Relaxed structures: Sn3O4

Sheets with different numbers of (100) layers were taken from layered Sn3O4, stacked as in the bulk. Each sheet stands free in vacuum, and its atoms and in-plane lattice relaxed.

Sn3O4 (P21/c), relaxed in HSE06+D3 (VASP):
{"group": "P2_1/c", "cell": {"a": 8.151, "b": 4.853, "c": 5.765, "beta": 94.45}, "sites": [["O", "4e", 0.0966, 0.1982, 0.7252], ["O", "4e", 0.2301, 0.6807, 0.5017], ["Sn", "2a", 0, 0, 0], ["Sn", "4e", 0.3251, 0, 0.7084]]}

A sheet of Sn3O4 (P21/c), 1 layer, relaxed in HSE06+D3 (VASP):
14
Lattice="5.7618 0 0 0 4.8768 0 0 0 18.3325" pbc="T T F"
Sn 4.772 2.441 6.529
Sn 1.891 4.874 6.529
O 0.128 0.869 7.299
O 3.008 1.57 7.299
O 4.53 3.4 8.38
O 1.649 3.915 8.38
Sn 0 0 9.166
Sn 2.881 2.438 9.166
O 4.113 0.962 9.952
O 1.232 1.476 9.952
O 2.753 3.307 11.033
O 5.634 4.008 11.033
Sn 3.871 0.003 11.804
Sn 0.99 2.436 11.804

A sheet of Sn3O4 (P21/c), 1 layer, relaxed in rev-vdW-DF2 (VASP):
14
Lattice="5.8184 0 0 0 4.9291 0 0 0 18.3325" pbc="T T F"
Sn 4.849 2.475 6.502
Sn 1.94 4.918 6.502
O 0.134 0.857 7.264
O 3.044 1.607 7.264
O 4.584 3.433 8.377
O 1.674 3.961 8.377
Sn 0 0 9.166
Sn 2.909 2.465 9.166
O 4.144 0.968 9.956
O 1.235 1.496 9.956
O 2.775 3.322 11.069
O 5.684 4.072 11.069
Sn 3.879 0.011 11.83
Sn 0.97 2.454 11.83

A sheet of Sn3O4 (P21/c), 1 layer, relaxed in r2SCAN+D3(BJ) (VASP):
14
Lattice="5.7674 0 0 0 4.8613 0 0 0 18.3325" pbc="T T F"
Sn 4.783 2.439 6.513
Sn 1.9 4.852 6.513
O 0.135 0.871 7.292
O 3.018 1.56 7.292
O 4.538 3.391 8.374
O 1.655 3.901 8.374
Sn 0 0 9.166
Sn 2.884 2.431 9.166
O 4.113 0.96 9.959
O 1.229 1.47 9.959
O 2.749 3.301 11.04
O 5.633 3.99 11.04
Sn 3.868 0.009 11.819
Sn 0.984 2.422 11.819

A sheet of Sn3O4 (P21/c), 2 layers, relaxed in HSE06+D3 (VASP):
28
Lattice="5.7597 0 0 0 4.8672 0 0 0 26.543" pbc="T T F"
Sn 4.749 2.439 6.548
Sn 1.869 4.862 6.548
O 0.106 0.867 7.317
O 2.986 1.567 7.317
O 4.506 3.395 8.402
O 1.626 3.906 8.402
Sn 5.738 0.001 9.187
Sn 2.858 2.432 9.187
O 4.091 0.962 9.973
O 1.211 1.472 9.973
O 2.723 3.31 11.055
O 5.602 3.99 11.055
Sn 0.97 2.436 11.828
Sn 3.85 4.865 11.828
Sn 1.204 0.002 14.715
Sn 4.084 2.432 14.715
O 5.211 0.877 15.488
O 2.331 1.557 15.488
O 3.842 3.396 16.57
O 0.962 3.905 16.57
Sn 2.195 2.435 17.356
Sn 5.075 4.866 17.356
O 3.427 0.961 18.141
O 0.547 1.473 18.141
O 2.068 3.301 19.226
O 4.947 4 19.226
Sn 3.185 0.005 19.995
Sn 0.305 2.428 19.995

A sheet of Sn3O4 (P21/c), 2 layers, relaxed in rev-vdW-DF2 (VASP):
28
Lattice="5.8213 0 0 0 4.9169 0 0 0 26.543" pbc="T T F"
Sn 4.838 2.471 6.463
Sn 1.928 4.904 6.463
O 0.123 0.855 7.225
O 3.034 1.604 7.225
O 4.576 3.424 8.341
O 1.665 3.951 8.341
Sn 5.811 0.001 9.13
Sn 2.901 2.458 9.13
O 4.138 0.967 9.919
O 1.228 1.491 9.919
O 2.764 3.319 11.038
O 5.674 4.056 11.038
Sn 3.876 0.01 11.8
Sn 0.965 2.448 11.8
Sn 4.143 2.469 14.743
Sn 1.232 4.907 14.743
O 5.255 0.861 15.505
O 2.344 1.598 15.505
O 3.88 3.426 16.624
O 0.969 3.95 16.624
Sn 2.207 2.459 17.413
Sn 5.117 4.916 17.413
O 3.443 0.966 18.202
O 0.532 1.493 18.202
O 2.074 3.313 19.318
O 4.984 4.062 19.318
Sn 3.18 0.012 20.08
Sn 0.269 2.446 20.08

A sheet of Sn3O4 (P21/c), 2 layers, relaxed in r2SCAN+D3(BJ) (VASP):
28
Lattice="5.7662 0 0 0 4.8546 0 0 0 26.543" pbc="T T F"
Sn 4.766 2.438 6.533
Sn 1.883 4.843 6.533
O 0.116 0.866 7.309
O 2.999 1.561 7.309
O 4.522 3.385 8.398
O 1.638 3.896 8.398
Sn 5.749 0.001 9.187
Sn 2.866 2.427 9.187
O 4.096 0.959 9.976
O 1.213 1.468 9.976
O 2.727 3.302 11.066
O 5.61 3.98 11.066
Sn 3.852 0.007 11.843
Sn 0.969 2.42 11.843
Sn 4.09 2.435 14.7
Sn 1.207 4.847 14.7
O 5.215 0.875 15.477
O 2.332 1.552 15.477
O 3.847 3.387 16.567
O 0.963 3.895 16.567
Sn 2.193 2.428 17.356
Sn 5.076 4.854 17.356
O 3.421 0.958 18.145
O 0.538 1.469 18.145
O 2.06 3.293 19.234
O 4.944 3.989 19.234
Sn 3.176 0.011 20.01
Sn 0.293 2.416 20.01
